Relaxed structures: amorphous SiO2/HfO2 with an oxide layer of 75% Dy and 25% V

Each slab has the added oxide between SiO2 below and HfO2 above. Learned potentials melted, quenched and relaxed it. DFT then relaxed only its middle, for up to 12 steps.

A slab (Dy6Hf24O110Si24V2), relaxed in r2SCAN:
166
Lattice="10.5 0 0 0 10.5 0 0 0 29" pbc="T T F"
O 2.104 0.169 5.245
O 1.002 2.716 5.182
O 2.278 7.878 5.204
O 9.487 4.816 5.299
O 1.642 5.239 5.311
O 3.65 2.209 5.447
O 10.461 9.365 5.506
Si 0.465 4.179 5.724
Si 2.14 1.703 5.796
Si 1.547 9.244 5.785
O 6.905 5.936 5.947
O 4.192 6.049 5.889
Si 2.596 6.413 5.909
O 9.032 7.354 5.89
O 7.857 9.764 5.853
O 5.622 3.816 6.046
O 6.033 1.217 6.219
Si 8.516 5.862 6.16
Si 9.152 8.893 6.318
Si 4.952 2.414 6.394
Si 5.515 5.344 6.562
Si 6.982 0.121 6.921
O 0.287 3.91 7.314
O 2.01 1.713 7.433
O 1.738 9.137 7.389
O 2.138 6.531 7.463
O 8.753 5.523 7.724
O 6.092 9.52 7.751
O 8.085 0.843 7.904
O 4.447 2.524 7.945
O 9.304 9.105 7.953
O 5.449 5.414 8.197
O 3.814 0.083 8.312
Si 2.284 7.912 8.286
Si 9.769 4.477 8.414
Si 3.244 1.565 8.475
O 3.886 8.082 8.534
Si 4.805 9.402 8.722
Si 9.072 10.447 8.845
O 10.486 0.688 9.104
O 0.304 5.396 9.335
O 3.016 5.259 9.49
O 9.171 3.483 9.566
Si 4.676 5.228 9.634
O 1.628 7.635 9.815
O 2.49 1.842 9.855
Si 1.633 5.771 10.122
Si 1.096 1.077 10.242
O 5.339 9.271 10.245
O 8.32 10.075 10.227
O 5.091 3.94 10.44
O 5.054 6.599 10.405
O 1.683 10.122 10.694
Si 9.412 2.955 11.137
O 0.336 2.133 11.18
Si 4.955 7.984 11.187
Si 1.923 8.64 11.262
O 8.197 1.882 11.474
O 3.418 8.286 11.643
Si 8.264 0.259 11.708
O 1.562 5.814 11.673
O 9.453 3.987 12.36
O 5.925 7.744 12.449
O 9.655 10.4 12.404
Dy 4.933 3.542 12.543
O 0.923 8.489 12.501
O 7.069 10.245 12.64
O 6.718 5.074 12.765
O 3.264 2.36 12.947
O 4.255 5.547 13.309
Si 0.307 9.805 13.352
Dy 0.478 5.422 13.492
V 5.752 6.266 13.451
O 1.314 0.473 13.725
O 5.086 9.414 14.125
O 9.016 5.998 14.249
Si 6.649 9.867 14.193
Dy 8.061 3.919 14.25
O 6.051 3.068 14.427
Hf 2.334 2.024 14.527
O 1.227 3.725 14.667
O 10.183 9.153 14.67
O 7.591 8.773 14.966
O 6.827 0.66 15.128
O 6.198 6.427 15.099
O 2.702 8.834 15.207
O 1.31 6.367 15.285
Si 4.08 9.591 15.374
O 3.846 0.709 15.544
O 9.014 2.247 15.502
O 3.498 3.205 15.822
Hf 8.134 6.88 15.788
Hf 1 8.253 16.037
Hf 5.398 2.123 16.072
Hf 2.262 4.785 16.317
Dy 8.869 10.329 16.302
O 8.428 4.664 16.392
O 3.769 6.053 16.652
O 4.868 9.066 16.729
V 9.574 3.139 16.886
O 9.412 8.021 16.865
O 0.584 10.128 16.954
O 0.392 2.084 17.218
O 5.773 3.695 17.297
O 0.375 4.527 17.25
O 6.418 0.843 17.583
O 7.15 6.786 17.627
Hf 5.125 6.924 17.68
O 1.313 7.596 17.869
O 4.128 1.755 18.175
O 8.559 2.754 18.258
O 2.636 4.357 18.411
Hf 4.662 10.293 18.399
O 9.08 0.144 18.607
Dy 7.452 4.71 18.637
Hf 0.741 0.61 18.689
Hf 4.507 3.593 18.811
O 2.656 10.171 18.803
O 4.237 8.139 18.994
Dy 9.719 7.621 19.059
Hf 0.741 4.497 19.246
O 5.374 5.536 19.174
O 9.366 5.515 19.2
Hf 7.419 1.085 19.3
Hf 2.306 8.199 19.45
O 0.686 2.554 19.803
O 6.199 2.759 19.817
O 6.096 10.053 19.777
O 1.097 6.406 19.941
O 0.58 9.366 19.859
O 2.184 0.936 21.497
O 7.431 0.932 21.485
O 2.187 4.434 21.503
O 7.434 4.439 21.487
O 2.184 7.929 21.497
O 7.432 7.931 21.491
O 4.904 0.925 21.685
O 10.16 0.935 21.686
O 4.91 4.428 21.694
O 10.161 4.431 21.691
O 4.908 7.925 21.691
O 10.159 7.932 21.685
Hf 0.777 2.683 21.985
Hf 6.02 2.676 21.969
Hf 0.778 6.182 21.982
Hf 6.027 6.178 21.979
Hf 0.775 9.682 21.976
Hf 6.022 9.677 21.974
Hf 3.44 0.924 23.082
Hf 8.687 0.931 23.07
Hf 3.443 4.425 23.087
Hf 8.688 4.431 23.074
Hf 3.44 7.923 23.082
Hf 8.69 7.932 23.073
O 7.396 2.684 23.436
O 2.148 9.681 23.448
O 7.396 9.687 23.443
O 2.148 2.676 23.46
O 4.592 2.671 23.504
O 9.835 2.68 23.506
O 2.148 6.184 23.459
O 4.591 6.173 23.509
O 7.397 6.183 23.453
O 9.837 6.184 23.5
O 4.591 9.674 23.507
O 9.837 9.682 23.499

A slab (Dy6Hf24O110Si24V2), relaxed in r2SCAN:
166
Lattice="10.5 0 0 0 10.5 0 0 0 29" pbc="T T F"
O 3.56 4.599 5.007
O 1.228 3.155 5.21
O 5.62 2.829 5.334
O 6.222 5.467 5.262
O 1.014 5.761 5.36
O 0.452 0.403 5.605
O 6.392 0.08 5.718
Si 5.069 4.354 5.654
Si 2.032 4.522 5.659
O 8.871 6.285 5.675
O 6.923 8.059 5.783
O 0.21 8.219 5.865
Si 7.275 6.494 6.016
Si 0.953 1.858 6.171
Si 10.4 6.647 6.162
Si 6.131 1.59 6.286
Si 10.399 9.663 6.538
Si 7.186 9.444 6.597
O 8.786 9.761 6.708
O 2.431 1.623 6.781
O 7.603 1.926 6.845
O 10.278 2.245 7.225
O 4.848 4.446 7.261
O 2.263 4.556 7.271
O 5.017 1.381 7.439
O 8.531 4.134 7.601
O 7.056 6.276 7.608
Si 8.781 2.547 7.733
O 0.083 6.417 7.772
Si 3.51 1.493 7.973
O 0.661 9.747 7.983
O 6.623 9.384 8.133
Si 3.548 4.322 8.23
Si 7.683 5.137 8.539
O 3.064 0.186 8.782
O 3.448 2.837 8.877
O 8.582 2.089 9.234
Si 1.749 9.829 9.224
Si 10.252 6.279 9.328
O 3.649 5.402 9.391
O 6.618 4.398 9.495
O 8.726 5.783 9.581
Si 6.515 9.425 9.761
O 2.47 8.508 9.856
O 0.767 5.255 9.983
O 10.183 7.71 10.111
O 6.851 0.434 10.322
O 5.078 8.962 10.298
O 0.895 0.096 10.374
O 7.695 8.516 10.435
Si 7.926 1.593 10.592
Si 3.755 5.317 11.011
Si 3.676 8.428 11.009
Si 6.46 4.192 11.094
Si 9.069 8.133 11.188
O 4.905 4.233 11.405
O 3.985 6.866 11.428
O 9.235 1.237 11.47
O 7.261 2.808 11.47
Si 0.956 4.928 11.589
Si 0.035 0.254 11.712
O 2.531 4.606 11.73
O 0.111 3.642 11.987
O 7.027 5.374 12.012
O 9.714 9.357 12.056
O 3.245 9.257 12.306
O 0.64 6.25 12.424
O 8.668 7.261 12.53
O 0.747 0.773 13.023
Si 7.811 6.008 13.247
Dy 9.438 2.687 13.382
O 8.16 0.749 13.828
O 8.842 4.943 13.865
O 5.505 1.96 14.022
Dy 8.392 8.98 14.235
Dy 2.396 9.999 14.159
O 7.044 6.901 14.36
V 6.583 0.785 14.546
Dy 0.127 6.332 14.45
O 6.185 9.6 14.52
O 2.329 6.241 14.802
O 2.388 3.521 15.084
O 10.297 8.334 15.105
O 10.304 2.728 15.365
O 3.276 1.008 15.609
O 3.662 8.85 15.588
O 0.768 0.216 15.704
Dy 5.37 7.586 15.744
V 2.485 5.04 15.912
O 6.817 1.296 16.146
Dy 4.755 2.63 16.081
O 4.264 4.997 16.122
O 0.476 5.026 16.224
Hf 1.569 1.951 16.297
O 8.251 9.242 16.415
Si 9.936 3.805 16.559
O 8.376 4.101 16.588
Hf 10.328 9.475 16.935
O 1.794 8.69 17.366
O 5.56 8.962 17.432
Hf 3.541 9.87 17.376
O 2.83 3.249 17.558
O 2.433 6.006 17.696
O 8.752 6.508 17.749
O 5.104 0.984 17.821
O 5.652 6.364 17.8
Hf 7.161 10.313 17.803
O 9.123 0.54 17.893
O 0.043 2.966 17.854
O 2.082 0.806 17.951
O 5.718 3.671 17.961
Hf 7.429 5.07 18.116
Hf 4.049 4.965 18.366
O 10.441 8.751 18.874
Hf 1.891 7.528 19.047
O 3.68 8.725 19.106
O 7.365 8.841 19.246
Hf 9.178 2.034 19.29
O 8.119 3.702 19.309
Hf 5.562 7.756 19.33
Hf 2.259 2.203 19.407
Hf 5.441 2.215 19.422
Hf 9.056 7.459 19.429
O 7.236 1.121 19.643
O 3.864 3.576 19.809
O 3.933 6.337 19.849
O 3.806 1.052 19.942
O 7.219 6.292 19.886
O 0.341 6.407 19.874
O 0.434 1.389 19.964
O 2.082 2.269 21.525
O 5.585 2.272 21.522
O 9.076 2.275 21.526
O 2.098 7.518 21.518
O 5.592 7.521 21.518
O 9.084 7.523 21.524
O 2.091 4.991 21.718
O 5.591 4.993 21.72
O 9.091 4.996 21.728
O 2.087 10.243 21.714
O 5.591 10.246 21.713
O 9.089 10.245 21.716
Hf 0.338 0.858 22.007
Hf 3.839 0.86 22.003
Hf 7.339 0.864 22.005
Hf 0.343 6.106 22.008
Hf 3.842 6.109 22.004
Hf 7.339 6.112 22.01
Hf 2.088 3.522 23.11
Hf 5.587 3.523 23.11
Hf 9.086 3.523 23.114
Hf 2.093 8.771 23.103
Hf 5.592 8.774 23.102
Hf 9.09 8.775 23.108
O 0.332 2.226 23.48
O 3.838 2.229 23.477
O 7.332 2.23 23.483
O 0.342 4.668 23.54
O 3.837 4.672 23.536
O 7.337 4.673 23.54
O 0.348 7.477 23.474
O 3.846 7.479 23.476
O 7.336 7.481 23.482
O 0.34 9.918 23.533
O 3.84 9.922 23.528
O 7.342 9.924 23.53

A slab (Dy6Hf24O110Si24V2), relaxed in r2SCAN:
166
Lattice="10.5 0 0 0 10.5 0 0 0 29" pbc="T T F"
O 8.038 7.598 5.123
O 9.515 9.741 5.146
O 1.297 8.131 5.208
O 1.614 5.299 5.326
O 1.598 0.231 5.373
O 8.597 4.931 5.508
O 2.584 2.646 5.622
O 6.602 9.758 5.602
Si 0.568 9.525 5.706
Si 8.099 9.102 5.753
Si 1.216 6.733 6.049
O 4.185 0.449 6.084
O 0.085 3.268 6.12
Si 1.607 3.85 6.13
Si 8.619 6.443 6.087
Si 2.69 1.112 6.205
O 10.165 6.702 6.488
Si 9.147 3.828 6.584
Si 5.559 10.349 6.742
O 7.977 2.748 6.75
O 0.426 9.484 7.332
O 2.138 6.81 7.384
O 8.351 9.051 7.365
O 6.371 1.012 7.489
O 7.773 6.522 7.46
O 2.039 4.202 7.649
O 2.243 1.185 7.775
Si 7.746 1.691 7.946
O 9.152 0.88 7.95
O 5.19 9.317 7.973
O 9.245 4.48 8.092
Si 9.56 9.828 8.12
Si 2.451 5.575 8.397
Si 8.066 5.465 8.64
O 4.051 5.562 8.642
O 6.657 4.666 8.719
Si 2.451 0.951 9.357
O 7.556 2.134 9.496
Si 5.237 4.868 9.5
Si 5.03 9.622 9.544
O 9.701 9.193 9.615
O 3.824 0.173 9.714
O 1.124 0.225 9.844
O 1.605 5.679 9.776
O 8.355 6.203 10.035
O 4.779 3.416 10.068
O 6.397 10.303 10.185
O 2.501 2.269 10.269
O 4.738 8.257 10.284
Si 0.55 9.386 10.537
Si 7.303 1.022 10.655
O 1.663 8.294 10.735
O 5.432 5.751 10.819
Si 3.568 3.115 11.112
O 0.057 4.054 11.211
O 8.782 0.771 11.273
Si 1.314 5.06 11.268
Si 5.184 7.223 11.46
O 2.763 4.386 11.647
Si 8.072 6.746 11.558
O 6.7 1.926 11.848
O 6.724 7.616 11.811
Dy 8.837 3.426 12.129
O 0.245 9.807 12.13
O 9.264 7.606 12.18
O 4.194 2.352 12.423
O 8.102 5.391 12.501
Si 9.591 0.306 12.636
O 1.03 6.052 12.551
O 4.088 7.247 12.598
Dy 2.097 7.968 12.789
O 10.362 1.751 12.998
Si 5.633 2.009 13.066
O 8.621 10.415 13.802
O 5.495 0.589 13.88
O 6.36 3.141 13.947
Dy 9.694 6.444 13.87
O 3.1 9.563 13.98
O 9.883 4.072 14.149
O 2.078 3.484 14.221
V 0.56 2.833 14.268
V 4.108 10.426 14.929
O 0.493 7.932 14.984
O 7.684 7.883 15.286
Dy 7.348 10.122 15.491
O 3.11 1.066 15.597
O 0.532 2.045 15.75
O 7.924 5.245 15.754
Hf 6.896 3.436 15.858
O 8.168 1.792 16.114
Dy 3.4 3.212 16.061
O 4.926 9.397 16.09
O 5.466 1.952 16.24
O 5.129 4.572 16.304
Si 7.794 6.736 16.373
Hf 0.163 8.503 16.816
O 9.113 9.897 16.834
Hf 9.833 1.292 17.211
O 9.244 6.941 17.174
O 1.877 3.959 17.469
O 1.021 10.267 17.624
O 6.749 6.786 17.661
O 1.334 7.109 17.744
O 9.61 3.238 17.913
Dy 0.06 5.194 17.884
O 4.203 6.975 17.941
O 6.621 10.281 17.86
O 6.796 3.476 18.003
Hf 5.493 1.582 18.169
Hf 5.023 8.827 18.187
Hf 5.169 5.173 18.267
O 4.014 0.258 18.405
O 4.162 3.087 18.412
O 9.057 1.241 19.165
Hf 2.177 10.293 19.322
Hf 8.197 3.239 19.39
Hf 2.432 3.566 19.373
O 8.956 5.178 19.443
Hf 2.553 6.988 19.357
O 8.965 8.521 19.396
Hf 7.888 6.849 19.463
Hf 7.9 10.138 19.452
O 3.658 5.22 19.619
O 3.594 8.724 19.573
O 1.547 1.708 19.78
O 1.157 5.165 19.815
O 6.364 8.572 19.803
O 6.601 1.646 19.886
O 6.402 5.325 19.878
O 1.184 8.639 19.929
O 2.383 3.407 21.509
O 7.635 3.406 21.513
O 2.386 6.907 21.506
O 7.637 6.905 21.511
O 2.386 10.407 21.507
O 7.636 10.406 21.511
O 5.106 3.404 21.703
O 10.356 3.407 21.704
O 5.11 6.905 21.702
O 10.357 6.907 21.703
O 5.108 10.407 21.703
O 10.357 10.406 21.7
Hf 0.972 1.658 21.99
Hf 6.223 1.657 21.996
Hf 0.971 5.158 21.99
Hf 6.222 5.155 21.994
Hf 0.973 8.657 21.988
Hf 6.224 8.656 21.993
Hf 3.635 3.404 23.094
Hf 8.886 3.406 23.097
Hf 3.636 6.905 23.09
Hf 8.887 6.906 23.096
Hf 3.636 10.405 23.093
Hf 8.889 10.405 23.094
O 2.34 1.658 23.465
O 4.782 1.655 23.52
O 7.592 1.658 23.471
O 10.034 1.655 23.517
O 2.339 5.161 23.464
O 4.781 5.154 23.516
O 7.59 5.158 23.469
O 10.033 5.157 23.518
O 2.341 8.659 23.463
O 4.783 8.655 23.516
O 7.591 8.659 23.468
O 10.034 8.656 23.516

A slab (Dy6Hf24O110Si24V2), relaxed in r2SCAN:
166
Lattice="10.5 0 0 0 10.5 0 0 0 29" pbc="T T F"
O 6.117 7.909 5.118
O 3.55 8.438 5.056
O 8.722 7.001 5.289
O 0.806 8.001 5.251
O 2.307 5.9 5.498
O 5.354 0.035 5.716
Si 2.321 7.546 5.679
Si 4.986 8.916 5.743
O 6.654 5.325 5.759
Si 7.18 6.887 5.849
O 6.625 2.439 6.12
Si 10.06 7.42 6.155
Si 6.469 0.862 6.641
O 7.717 10.283 6.584
O 0.992 3.598 6.692
Si 6.401 3.985 6.701
Si 1.484 5.181 6.746
O 0.138 6.085 6.916
O 9.618 8.591 7.207
O 4.889 4.062 7.271
O 7.299 7.582 7.334
O 2.421 7.739 7.293
O 4.834 8.659 7.349
Si 8.091 9.01 7.572
O 7.447 4.266 7.901
Si 1.266 2.675 8.026
O 2.571 5.163 7.972
O 0.709 1.144 8.139
Si 3.432 8.661 8.144
O 2.777 10.134 8.136
O 2.889 2.609 8.217
O 6.251 1.048 8.265
Si 3.678 4.028 8.338
O 7.821 9.702 9.023
Si 1.565 0.089 9.067
O 8.972 5.846 9.292
O 0.677 3.413 9.356
Si 7.606 4.987 9.354
Si 6.495 0.103 9.612
O 0.93 6.632 9.562
O 3.231 8.077 9.628
O 0.844 9.253 9.683
O 4.132 3.965 9.935
O 6.486 6.039 9.952
O 4.882 10.446 9.997
Si 1.673 7.908 10.148
O 7.872 3.697 10.299
O 2.274 0.677 10.393
Si 10.058 6.294 10.385
O 7.104 1.14 10.757
O 6.598 8.77 10.79
Si 0.777 3.639 10.94
Si 3.737 0.374 11.05
Si 6.279 7.217 11.103
O 9.699 7.581 11.232
Si 7.115 2.706 11.321
O 10.487 5.009 11.311
O 2.295 3.919 11.536
Si 4.055 3.388 11.57
O 4.71 7.122 11.579
O 5.761 3.439 11.736
O 2.066 7.579 11.73
O 3.953 1.77 11.789
O 0.091 2.429 11.758
Dy 8.449 9.147 12.006
O 3.662 9.653 12.164
Si 3.571 8.044 12.252
O 7.26 6.984 12.382
O 8.056 2.665 12.643
Si 9.523 2.086 12.94
O 9.461 0.492 13.233
O 3.773 3.795 13.313
Dy 2.258 5.515 13.336
O 6.678 10.15 13.297
O 3.457 7.356 13.729
O 0.237 5.456 13.991
O 9.179 8.483 14.04
Dy 8.251 6.617 14.21
O 9.999 2.805 14.335
O 4.791 1.201 14.83
V 6.212 10.403 14.823
Si 10.201 4.292 14.992
O 2.013 9.668 14.989
O 6.2 6.069 15.08
Hf 4.071 3.162 15.228
O 4.592 9.26 15.177
Dy 9.305 10.197 15.248
O 7.357 1.107 15.403
O 2.586 1.752 15.432
V 3.288 0.028 15.493
O 8.805 4.914 15.522
O 3.335 5.324 15.478
Hf 4.552 7.075 15.467
O 7.122 9.019 15.577
O 0.937 3.982 16.019
O 5.689 3.245 16.602
Dy 7.08 5.181 17.009
O 0.394 10.281 17.123
O 3.157 7.259 17.184
O 3.224 3.505 17.29
Hf 1.972 5.276 17.277
O 5.676 7.227 17.254
O 8.316 7.209 17.258
O 3.041 10.409 17.306
O 8.271 3.268 17.417
O 5.738 10.49 17.351
O 8.304 10.472 17.41
Hf 6.994 1.707 17.456
Dy 1.635 1.987 17.498
O 0.635 6.854 17.558
Hf 1.642 8.722 17.748
Hf 6.939 8.794 17.674
O 0.715 4.149 18.456
O 5.518 5.187 18.778
Hf 9.499 7.069 18.839
Hf 4.41 0.062 18.923
Hf 4.429 3.525 18.906
Hf 4.42 7.024 18.886
Hf 9.628 10.485 18.917
O 0.14 1.682 19.001
O 5.547 1.867 18.975
Hf 9.477 3.39 18.98
O 2.987 5.381 19.224
O 0.26 8.756 19.195
O 5.499 8.792 19.221
O 3.015 1.729 19.332
O 8.507 5.281 19.279
O 2.949 8.758 19.332
O 8.152 1.645 19.381
O 8.227 8.711 19.356
O 4.141 3.506 21.024
O 9.39 3.503 21.022
O 4.142 6.995 21.022
O 9.39 7 21.022
O 4.144 10.495 21.018
O 9.397 10.498 21.022
O 1.611 3.498 21.213
O 6.862 3.5 21.216
O 1.612 6.997 21.213
O 6.863 6.998 21.218
O 1.617 10.498 21.22
O 6.867 10.497 21.21
Hf 2.728 1.75 21.503
Hf 7.98 1.75 21.498
Hf 2.731 5.249 21.505
Hf 7.98 5.249 21.505
Hf 2.731 8.747 21.5
Hf 7.983 8.748 21.504
Hf 0.142 3.499 22.607
Hf 5.393 3.498 22.609
Hf 0.145 6.998 22.608
Hf 5.394 6.996 22.61
Hf 0.143 10.497 22.609
Hf 5.396 10.496 22.602
O 1.287 1.75 23.032
O 6.538 1.745 23.023
O 4.097 1.751 22.974
O 9.344 1.752 22.975
O 1.292 5.246 23.03
O 6.542 5.245 23.034
O 4.098 5.255 22.983
O 9.349 5.255 22.98
O 1.293 8.746 23.03
O 4.1 8.749 22.973
O 6.543 8.75 23.031
O 9.351 8.75 22.979

A slab (Dy6Hf24O110Si24V2), relaxed in r2SCAN:
166
Lattice="10.5 0 0 0 10.5 0 0 0 29" pbc="T T F"
O 10.174 3.996 5.023
O 0.719 6.55 5.091
O 10.313 9.225 5.184
O 7.575 3.194 5.325
O 9.475 1.37 5.415
O 2.319 4.42 5.402
O 6.128 1.006 5.501
Si 9.132 2.937 5.732
O 4.923 3.544 5.676
Si 0.816 5 5.656
Si 0.765 8.012 5.795
O 4.152 6.164 5.944
O 2.261 8.677 5.855
Si 6.217 2.586 6.002
Si 10.264 0.127 6.068
O 5.412 8.695 6.078
Si 3.755 4.588 6.175
O 3.888 0.28 6.255
O 1.303 0.606 6.284
Si 5.433 10.312 6.396
Si 2.505 10.096 6.657
Si 4.936 7.294 6.821
O 9.269 3.171 7.336
O 0.504 5.069 7.254
O 6.242 6.45 7.268
O 0.287 7.834 7.339
O 9.679 10.195 7.531
O 6.409 2.52 7.628
O 3.454 4.271 7.738
O 8.171 8.088 7.689
O 6.099 10.469 7.878
Si 9.75 4.507 8.121
O 4.032 7.667 8.125
Si 9.619 8.668 8.089
O 8.523 5.543 8.247
O 2.544 9.824 8.249
Si 7.463 6.754 8.26
Si 6.594 1.3 8.689
O 1.757 2.71 8.965
Si 3.151 3.587 9.177
Si 3.229 8.635 9.164
O 8.015 1.741 9.372
O 10.093 3.928 9.613
O 6.91 7.157 9.7
O 9.928 8.932 9.655
O 4.122 2.55 9.912
O 2.898 4.943 10.043
O 2.279 7.596 9.996
Si 0.584 2.705 10.069
O 6.085 0.836 10.247
O 4.195 9.404 10.205
O 10.459 1.187 10.251
Dy 6.244 8.878 10.662
Si 9.916 10.197 10.684
Si 7.593 1.308 10.908
Si 2.639 6.272 10.885
O 8.286 10.317 11.047
Dy 4.074 0.995 11.521
O 1.261 3.166 11.488
O 3.98 6.604 11.745
O 6.219 4.966 11.853
O 1.377 5.884 11.862
O 0.125 9.725 12.005
O 7.568 2.23 12.156
Si 1.116 4.438 12.541
Si 5.337 6.115 12.542
O 6.227 7.551 12.545
O 5.645 10.128 12.583
O 2.459 0.245 12.655
Si 1.086 10.163 13.235
O 4.741 2.241 13.323
O 10.283 4.031 13.362
Dy 6.527 3.613 13.466
V 6.311 8.969 13.695
O 2.2 4.163 13.772
O 1.231 8.723 14.006
O 5.024 5.587 14.058
O 7.917 9.268 14.086
O 0.38 0.82 14.167
Hf 0.799 2.731 14.588
Si 4.322 1.983 14.864
O 5.736 8.461 15.136
O 2.706 2.071 15.241
O 7.896 3.532 15.312
O 4.58 0.493 15.458
Dy 3.446 5.167 15.457
O 7.821 6.207 15.491
Si 1.241 8.094 15.496
O 5.06 3.167 15.701
O 2.381 6.989 15.707
O 10.334 7.429 16.039
Dy 7.96 8.277 16.054
O 0.365 3.464 16.286
V 7.946 4.801 16.368
O 1.377 9.515 16.374
Hf 2.866 0.349 16.551
O 6.598 4.769 17.42
O 3.831 4.603 17.665
O 6.66 8.847 17.742
O 3.729 9.384 17.722
O 1.54 1.411 17.782
O 9.142 4.967 17.765
O 4.069 1.495 17.933
O 6.624 1.514 17.878
Hf 5.346 3.199 18.033
O 9.143 8.477 17.969
O 9.424 1.578 18.073
Hf 10.451 6.761 18.065
Hf 0.201 3.186 18.262
Dy 0.157 10.161 18.329
Hf 5.53 10.369 18.296
O 1.186 5.221 18.414
O 1.275 8.031 18.679
Hf 2.908 4.917 19.422
Hf 8.016 1.575 19.493
Hf 7.835 8.525 19.532
Hf 2.96 8.644 19.497
Hf 2.776 1.5 19.562
O 6.81 3.368 19.555
Hf 7.899 5.091 19.569
O 6.886 6.756 19.632
O 1.656 3.161 19.696
O 1.723 10.303 19.824
O 6.83 10.325 19.831
O 4.205 3.27 19.882
O 9.373 3.363 19.936
O 9.459 6.681 19.885
O 3.709 6.764 19.876
O 4.263 10.307 19.998
O 9.297 10.265 20.014
O 2.99 1.541 21.62
O 8.241 1.543 21.625
O 2.982 5.027 21.623
O 8.232 5.027 21.625
O 2.989 8.531 21.622
O 8.241 8.531 21.623
O 0.265 1.533 21.815
O 5.515 1.536 21.817
O 0.258 5.029 21.819
O 5.508 5.035 21.824
O 0.265 8.527 21.811
O 5.511 8.532 21.818
Hf 4.394 3.284 22.11
Hf 9.641 3.279 22.11
Hf 4.394 6.782 22.11
Hf 9.646 6.778 22.107
Hf 4.4 10.285 22.106
Hf 9.651 10.28 22.105
Hf 1.732 1.532 23.203
Hf 6.983 1.535 23.207
Hf 1.727 5.027 23.207
Hf 6.978 5.032 23.21
Hf 1.731 8.528 23.203
Hf 6.981 8.532 23.204
O 0.577 3.279 23.637
O 3.018 3.281 23.581
O 5.827 3.283 23.639
O 8.268 3.283 23.586
O 0.58 6.781 23.635
O 3.019 6.78 23.578
O 5.83 6.787 23.64
O 8.271 6.78 23.576
O 0.584 10.278 23.63
O 3.022 10.284 23.571
O 5.834 10.284 23.633
O 8.274 10.284 23.572
